Relaxed crystal structures

Hf5TaFe6 (Cmmm), relaxed in r2SCAN:
{"group": "Cmmm", "cell": {"a": 4.439, "b": 13.315, "c": 6.185}, "sites": [["Hf", "2a", 0, 0, 0], ["Hf", "4i", 0, 0.3331, 0], ["Hf", "4j", 0, 0.3338, 0.5], ["Ta", "2d", 0, 0, 0.5], ["Fe", "4l", 0, 0.5, 0.2575], ["Fe", "8n", 0, 0.1631, 0.2537]]}

Ta4FeGa (P3m1), relaxed in r2SCAN:
{"group": "P3m1", "cell": {"a": 4.521, "c": 5.537}, "sites": [["Fe", "1a", 0, 0, 0], ["Ta", "1c", "2/3", "1/3", 0.161], ["Ga", "1b", "1/3", "2/3", 0.3593], ["Ta", "1a", 0, 0, 0.5007], ["Ta", "1c", "2/3", "1/3", 0.6629], ["Ta", "1b", "1/3", "2/3", 0.8577]]}

Ta6W5Fe (Immm), relaxed in r2SCAN:
{"group": "Immm", "cell": {"a": 4.533, "b": 6.407, "c": 13.587}, "sites": [["Ta", "4g", 0, 0.253, 0], ["Ta", "8l", 0, 0.2484, 0.3349], ["W", "2b", 0, 0.5, 0.5], ["W", "4i", 0, 0, 0.1662], ["W", "4j", 0.5, 0, 0.3339], ["Fe", "2c", 0.5, 0.5, 0]]}

MgTa3Fe8 (P3m1), relaxed in r2SCAN:
{"group": "P3m1", "cell": {"a": 4.852, "c": 7.904}, "sites": [["Mg", "1a", 0, 0, 0], ["Ta", "1a", 0, 0, 0.3749], ["Ta", "1b", "1/3", "2/3", 0.499], ["Ta", "1b", "1/3", "2/3", 0.8784], ["Fe", "1c", "2/3", "1/3", 0.4385], ["Fe", "1c", "2/3", "1/3", 0.9388], ["Fe", "3d", 0.4987, 0.5013, 0.1897], ["Fe", "3d", 0.8359, 0.1641, 0.6863]]}

TmTa2Fe9 (R-3m), relaxed in r2SCAN:
{"group": "R-3m", "cell": {"a": 4.911, "c": 23.638}, "sites": [["Tm", "3a", 0, 0, 0], ["Ta", "6c", 0, 0, 0.144], ["Fe", "3b", 0, 0, 0.5], ["Fe", "6c", 0, 0, 0.3333], ["Fe", "18h", 0.1652, 0.8348, 0.2476]]}
